Crystal record: Ge2BiSbSe6 (R3)

Ge2BiSbSe6 was modelled from SiBiSe3 (R-3; itself a constructed crystal) by replacing Si by Ge, then replacing 50% of the Bi by Sb in an ordered pattern.

Method
Our DFT code relaxed the cell in r2SCAN+D3(BJ), with our DFT code's soft PAW datasets, plane waves to 500 eV, Gaussian smearing of 0.02 eV. A copy was also relaxed with the hybrid HSE06+D3(BJ) (VASP) and rVV10 (our DFT code).

Computing times, on virtual CPUs of a shared AMD EPYC server
Method | k-points | One run
r2SCAN+D3(BJ) (our DFT code) | 4×4×4 | 58 s on 1 CPU
r2SCAN+D3(BJ) (VASP) | 4×4×4 | not given
rVV10 (our DFT code) | 4×4×4 | 45 s on 1 CPU
r2SCAN+rVV10 (our DFT code) | 4×4×4 | 42 s on 1 CPU
HSE12s (VASP) | 3×3×3 | not given
HSE06+D3(BJ) (VASP) | 3×3×3 | not given
One run is the wall time to compute the 10-atom cell from scratch, at fixed geometry with those k-points, plus any analysis of its bands, orbitals and charges, which differs between methods. Semilocal runs correct the energies, forces and stresses of HSE06+D3(BJ) (VASP) for a coarse k-mesh, and a single run's time leaves them out.

Spin-orbit coupling is left out of the properties listed below, though the crystal holds Bi and Sb. HSE06+D3(BJ) (VASP): In tests on layered crystals, this functional made a layer's own lattice about 1% too small, and put the layers about 3% too close. The HSE06+D3(BJ) k-mesh is coarse, which can put its gap about 0.05 eV off.

Structure
The crystal is trigonal (R3). Its primitive cell in POSCAR format:
Ge2BiSbSe6
1.0
3.4096 1.9686 6.7805
-3.4096 1.9686 6.7805
0 -3.9371 6.7805
Ge Se Sb Bi
2 6 1 1
Direct
0.5586 0.5586 0.5586
0.4416 0.4416 0.4416
0.7368 0.0715 0.4158
0.2555 0.9217 0.5986
0.0715 0.4158 0.7368
0.9217 0.5986 0.2555
0.4158 0.7368 0.0715
0.5986 0.2555 0.9217
0.8336 0.8336 0.8336
0.1663 0.1663 0.1663

Stability
At 0 K, r2SCAN+D3(BJ) finds no imaginary vibration at the zone centre.

Properties
Property | Method and value
Band gap (eV) | r2SCAN+D3(BJ) gives 0.47, HSE06+D3(BJ) gives 0.52, rVV10 gives 0.00
Formation energy (eV/atom) | r2SCAN+D3(BJ) gives −0.330, HSE06+D3(BJ) gives −0.318, rVV10 gives −0.278
Volume per atom (Å³) | r2SCAN+D3(BJ) gives 27.31, HSE06+D3(BJ) gives 25.64, rVV10 gives 28.12
Bulk modulus (GPa) | rVV10 gives 31

In r2SCAN+D3(BJ) the gap is direct; the valence edge is mainly Se p.